Relaxed structures from a DFT study of the surface groups on β-Si3N4(0001) with 6.0 Si-H and 6.0 NH per nm²

They can include metastable forms, forms that only their symmetry keeps from distorting, and reference structures, such as a clean host or a free molecule. Many lattices were held, and may come from another functional. Learned potentials proposed many of the starting structures, and made any amorphous part.

A slab (36 H, 60 N and 45 Si atoms), relaxed in r2SCAN+rVV10 with the first 60 atoms held:
141
Lattice="13.1581 0 0 -6.5791 11.3953 0 0 0 18" pbc="T T F"
H 10.907 0.976 4.75
H 6.859 1.361 4.75
H 1.971 1.461 4.75
H 4.328 4.775 4.75
H 0.28 5.159 4.75
H 8.55 5.26 4.75
H -2.251 8.573 4.75
H 6.859 8.957 4.75
H 1.971 9.058 4.75
H 4.546 1.866 5.11
H -0.657 2.727 5.11
H 9.268 3.005 5.109
H -2.033 5.664 5.11
H 5.922 6.525 5.11
H 2.689 6.803 5.109
H 4.546 9.463 5.11
H -0.657 10.323 5.11
H -3.89 10.602 5.109
N 8.772 0 5.947
Si 10.487 0.212 5.947
Si 7.731 1.379 5.947
Si 1.52 2.207 5.947
N -0.203 2.392 5.947
N 4.609 2.426 5.947
N 8.752 2.779 5.947
N 2.193 3.798 5.947
Si 3.908 4.011 5.947
Si 1.152 5.177 5.947
Si 8.099 6.006 5.947
N -1.97 6.225 5.947
N 6.376 6.191 5.947
N 2.173 6.577 5.947
N -4.386 7.597 5.947
Si -2.672 7.809 5.947
Si 7.731 8.975 5.947
Si 1.52 9.804 5.947
N -0.203 9.989 5.947
N 4.609 10.023 5.947
N -4.406 10.375 5.947
N 4.386 0 7.399
N 10.985 1.02 7.399
N 1.97 1.372 7.399
N 6.782 1.406 7.399
Si 5.059 1.591 7.399
Si -1.152 2.42 7.399
Si 9.251 3.586 7.399
N -2.193 3.799 7.399
N 4.406 4.818 7.399
N 0.203 5.205 7.399
N 8.549 5.171 7.399
Si -1.52 5.389 7.399
Si 5.427 6.218 7.399
Si 2.672 7.384 7.399
N 4.386 7.597 7.399
N -2.173 8.617 7.399
N 1.97 8.969 7.399
N 6.782 9.003 7.399
Si 5.059 9.188 7.399
Si -1.152 10.017 7.399
Si -3.908 11.183 7.399
Si 10.488 0.201 8.843
Si 7.74 1.386 8.843
Si 1.509 2.211 8.843
Si 3.909 4 8.843
Si 1.161 5.184 8.843
Si 8.088 6.01 8.843
Si -2.67 7.798 8.843
Si 7.74 8.982 8.843
Si 1.509 9.808 8.843
N 8.772 0 8.861
N -0.218 2.392 8.853
N 4.617 2.413 8.853
N 8.76 2.791 8.853
N 2.193 3.798 8.861
N -1.963 6.212 8.853
N 6.361 6.191 8.853
N 2.181 6.59 8.853
N -4.386 7.597 8.861
N -0.218 9.989 8.853
N 4.616 10.01 8.853
N -4.398 10.388 8.853
N 10.963 1.022 10.282
N 1.982 1.39 10.282
N 6.792 1.387 10.282
Si 5.077 1.591 10.317
Si -1.161 2.405 10.317
Si 9.242 3.602 10.317
N 4.384 4.82 10.282
N 0.213 5.185 10.282
N 8.561 5.189 10.282
Si -1.502 5.389 10.317
Si 5.418 6.203 10.317
Si 2.663 7.4 10.317
N -2.195 8.619 10.282
N 1.982 8.987 10.282
N 6.792 8.984 10.282
Si 5.077 9.187 10.317
Si -1.161 10.002 10.317
Si -3.916 11.198 10.317
N 4.386 0 10.43
N -2.193 3.799 10.43
N 4.386 7.597 10.431
N -0.145 2.364 11.7
N 4.605 2.491 11.701
N 8.698 2.742 11.701
N 6.434 6.162 11.701
N -1.974 6.29 11.701
N 2.119 6.541 11.701
N -0.145 9.96 11.701
N 4.604 10.088 11.7
N -4.46 10.339 11.7
Si 10.475 0.253 11.755
Si 7.701 1.349 11.755
Si 1.561 2.197 11.755
Si 3.896 4.052 11.755
Si 1.122 5.147 11.755
Si 8.14 5.995 11.755
Si -2.683 7.85 11.755
Si 7.701 8.945 11.755
Si 1.561 9.794 11.755
N 8.772 0 11.906
N 2.193 3.798 11.906
N -4.386 7.597 11.906
H 4.554 1.935 12.545
H -0.601 2.684 12.545
H 9.204 2.977 12.546
H -2.024 5.734 12.546
H 5.978 6.484 12.545
H 2.625 6.775 12.545
H 4.554 9.532 12.545
H -0.601 10.282 12.545
H -3.953 10.573 12.545
H 10.945 1.039 12.917
H 2.006 1.397 12.917
H 6.786 1.363 12.917
H 4.366 4.838 12.917
H 0.207 5.161 12.917
H 8.585 5.195 12.917
H -2.213 8.636 12.917
H 2.007 8.994 12.917
H 6.786 8.96 12.917

A slab (36 H, 60 N and 45 Si atoms), relaxed in rev-vdW-DF2 with the first 60 atoms held:
141
Lattice="13.1581 0 0 -6.5791 11.3953 0 0 0 18" pbc="T T F"
H 10.907 0.976 4.75
H 6.859 1.361 4.75
H 1.971 1.461 4.75
H 4.328 4.775 4.75
H 0.28 5.159 4.75
H 8.55 5.26 4.75
H -2.251 8.573 4.75
H 6.859 8.957 4.75
H 1.971 9.058 4.75
H 4.546 1.866 5.11
H -0.657 2.727 5.11
H 9.268 3.005 5.109
H -2.033 5.664 5.11
H 5.922 6.525 5.11
H 2.689 6.803 5.109
H 4.546 9.463 5.11
H -0.657 10.323 5.11
H -3.89 10.602 5.109
N 8.772 0 5.947
Si 10.487 0.212 5.947
Si 7.731 1.379 5.947
Si 1.52 2.207 5.947
N -0.203 2.392 5.947
N 4.609 2.426 5.947
N 8.752 2.779 5.947
N 2.193 3.798 5.947
Si 3.908 4.011 5.947
Si 1.152 5.177 5.947
Si 8.099 6.006 5.947
N -1.97 6.225 5.947
N 6.376 6.191 5.947
N 2.173 6.577 5.947
N -4.386 7.597 5.947
Si -2.672 7.809 5.947
Si 7.731 8.975 5.947
Si 1.52 9.804 5.947
N -0.203 9.989 5.947
N 4.609 10.023 5.947
N -4.406 10.375 5.947
N 4.386 0 7.399
N 10.985 1.02 7.399
N 1.97 1.372 7.399
N 6.782 1.406 7.399
Si 5.059 1.591 7.399
Si -1.152 2.42 7.399
Si 9.251 3.586 7.399
N -2.193 3.799 7.399
N 4.406 4.818 7.399
N 0.203 5.205 7.399
N 8.549 5.171 7.399
Si -1.52 5.389 7.399
Si 5.427 6.218 7.399
Si 2.672 7.384 7.399
N 4.386 7.597 7.399
N -2.173 8.617 7.399
N 1.97 8.969 7.399
N 6.782 9.003 7.399
Si 5.059 9.188 7.399
Si -1.152 10.017 7.399
Si -3.908 11.183 7.399
N 8.772 0 8.878
Si 10.491 0.208 8.86
Si 7.733 1.385 8.859
Si 1.514 2.206 8.86
N -0.218 2.394 8.865
N 4.615 2.412 8.865
N 8.762 2.79 8.865
N 2.193 3.798 8.878
Si 3.912 4.006 8.859
Si 1.154 5.183 8.859
Si 8.093 6.005 8.859
N -1.965 6.211 8.865
N 6.361 6.193 8.865
N 2.183 6.588 8.865
N -4.386 7.597 8.878
Si -2.667 7.805 8.859
Si 7.733 8.982 8.86
Si 1.514 9.803 8.859
N -0.218 9.991 8.865
N 4.615 10.009 8.865
N -4.397 10.387 8.865
N 10.965 1.021 10.311
N 1.981 1.388 10.311
N 6.791 1.389 10.311
Si 5.07 1.597 10.343
Si -1.152 2.407 10.343
Si 9.24 3.592 10.343
N 4.386 4.82 10.311
N 0.212 5.187 10.311
N 8.56 5.187 10.311
Si -1.509 5.396 10.343
Si 5.427 6.206 10.343
Si 2.661 7.391 10.343
N -2.193 8.619 10.311
N 1.981 8.985 10.311
N 6.791 8.986 10.311
Si 5.07 9.194 10.343
Si -1.152 10.005 10.343
Si -3.918 11.189 10.343
N 4.386 0 10.461
N -2.193 3.798 10.461
N 4.386 7.597 10.461
N -0.146 2.363 11.746
N 4.606 2.491 11.746
N 8.698 2.743 11.746
N 6.434 6.161 11.746
N -1.973 6.29 11.746
N 2.119 6.541 11.746
N -0.145 9.96 11.746
N 4.606 10.088 11.746
N -4.46 10.34 11.746
Si 10.48 0.265 11.802
Si 7.689 1.346 11.802
Si 1.568 2.187 11.802
Si 3.901 4.063 11.802
Si 1.11 5.145 11.802
Si 8.148 5.986 11.802
Si -2.678 7.862 11.802
Si 7.689 8.944 11.802
Si 1.569 9.784 11.802
N 8.772 0 11.962
N 2.193 3.798 11.962
N -4.386 7.597 11.962
H 4.547 1.92 12.592
H -0.611 2.7 12.592
H 9.222 2.978 12.592
H -2.033 5.718 12.592
H 5.969 6.498 12.592
H 2.643 6.776 12.592
H 4.546 9.516 12.592
H -0.61 10.297 12.592
H -3.936 10.574 12.592
H 10.958 1.062 12.967
H 2.02 1.375 12.967
H 6.76 1.361 12.967
H 4.378 4.861 12.967
H 0.18 5.16 12.967
H 8.599 5.173 12.967
H -2.2 8.659 12.967
H 2.02 8.971 12.967
H 6.76 8.959 12.967

A slab (36 H, 60 N and 45 Si atoms), relaxed in PBEsol with the first 60 atoms held:
141
Lattice="13.1581 0 0 -6.5791 11.3953 0 0 0 18" pbc="T T F"
H 10.907 0.976 4.75
H 6.859 1.361 4.75
H 1.971 1.461 4.75
H 4.328 4.775 4.75
H 0.28 5.159 4.75
H 8.55 5.26 4.75
H -2.251 8.573 4.75
H 6.859 8.957 4.75
H 1.971 9.058 4.75
H 4.546 1.866 5.11
H -0.657 2.727 5.11
H 9.268 3.005 5.109
H -2.033 5.664 5.11
H 5.922 6.525 5.11
H 2.689 6.803 5.109
H 4.546 9.463 5.11
H -0.657 10.323 5.11
H -3.89 10.602 5.109
N 8.772 0 5.947
Si 10.487 0.212 5.947
Si 7.731 1.379 5.947
Si 1.52 2.207 5.947
N -0.203 2.392 5.947
N 4.609 2.426 5.947
N 8.752 2.779 5.947
N 2.193 3.798 5.947
Si 3.908 4.011 5.947
Si 1.152 5.177 5.947
Si 8.099 6.006 5.947
N -1.97 6.225 5.947
N 6.376 6.191 5.947
N 2.173 6.577 5.947
N -4.386 7.597 5.947
Si -2.672 7.809 5.947
Si 7.731 8.975 5.947
Si 1.52 9.804 5.947
N -0.203 9.989 5.947
N 4.609 10.023 5.947
N -4.406 10.375 5.947
N 4.386 0 7.399
N 10.985 1.02 7.399
N 1.97 1.372 7.399
N 6.782 1.406 7.399
Si 5.059 1.591 7.399
Si -1.152 2.42 7.399
Si 9.251 3.586 7.399
N -2.193 3.799 7.399
N 4.406 4.818 7.399
N 0.203 5.205 7.399
N 8.549 5.171 7.399
Si -1.52 5.389 7.399
Si 5.427 6.218 7.399
Si 2.672 7.384 7.399
N 4.386 7.597 7.399
N -2.173 8.617 7.399
N 1.97 8.969 7.399
N 6.782 9.003 7.399
Si 5.059 9.188 7.399
Si -1.152 10.017 7.399
Si -3.908 11.183 7.399
N 8.772 0 8.875
Si 10.489 0.208 8.853
Si 7.734 1.383 8.853
Si 1.514 2.208 8.853
N -0.216 2.395 8.86
N 4.613 2.414 8.86
N 8.762 2.788 8.86
N 2.193 3.798 8.875
Si 3.91 4.006 8.853
Si 1.155 5.181 8.853
Si 8.093 6.006 8.853
N -1.966 6.212 8.86
N 6.363 6.194 8.86
N 2.183 6.586 8.86
N -4.386 7.597 8.875
Si -2.669 7.804 8.853
Si 7.734 8.98 8.853
Si 1.514 9.805 8.853
N -0.216 9.992 8.86
N 4.613 10.011 8.86
N -4.397 10.385 8.86
N 10.967 1.026 10.297
N 1.984 1.385 10.297
N 6.786 1.388 10.296
Si 5.066 1.597 10.334
Si -1.15 2.411 10.334
Si 9.242 3.589 10.334
N 4.388 4.824 10.296
N 0.207 5.186 10.297
N 8.563 5.183 10.296
Si -1.513 5.395 10.334
Si 5.429 6.21 10.334
Si 2.663 7.387 10.334
N -2.191 8.623 10.297
N 1.984 8.981 10.297
N 6.786 8.985 10.297
Si 5.066 9.194 10.334
Si -1.15 10.008 10.334
Si -3.916 11.186 10.334
N 4.386 0 10.458
N -2.193 3.798 10.458
N 4.386 7.597 10.458
N -0.139 2.365 11.73
N 4.601 2.496 11.73
N 8.696 2.736 11.73
N 6.44 6.163 11.73
N -1.978 6.294 11.73
N 2.118 6.535 11.73
N -0.139 9.962 11.73
N 4.6 10.093 11.73
N -4.462 10.333 11.73
Si 10.476 0.269 11.781
Si 7.687 1.341 11.781
Si 1.574 2.189 11.781
Si 3.897 4.068 11.781
Si 1.108 5.14 11.78
Si 8.153 5.986 11.781
Si -2.682 7.866 11.781
Si 7.687 8.938 11.781
Si 1.574 9.785 11.78
N 8.772 0 11.949
N 2.193 3.799 11.949
N -4.386 7.596 11.949
H 4.527 1.923 12.573
H -0.598 2.715 12.574
H 9.229 2.959 12.574
H -2.052 5.721 12.573
H 5.981 6.514 12.573
H 2.651 6.758 12.573
H 4.526 9.519 12.573
H -0.599 10.312 12.573
H -3.928 10.556 12.574
H 10.96 1.074 12.944
H 2.029 1.367 12.944
H 6.748 1.359 12.943
H 4.382 4.873 12.943
H 0.169 5.157 12.943
H 8.608 5.164 12.943
H -2.197 8.67 12.943
H 2.028 8.963 12.943
H 6.748 8.955 12.944
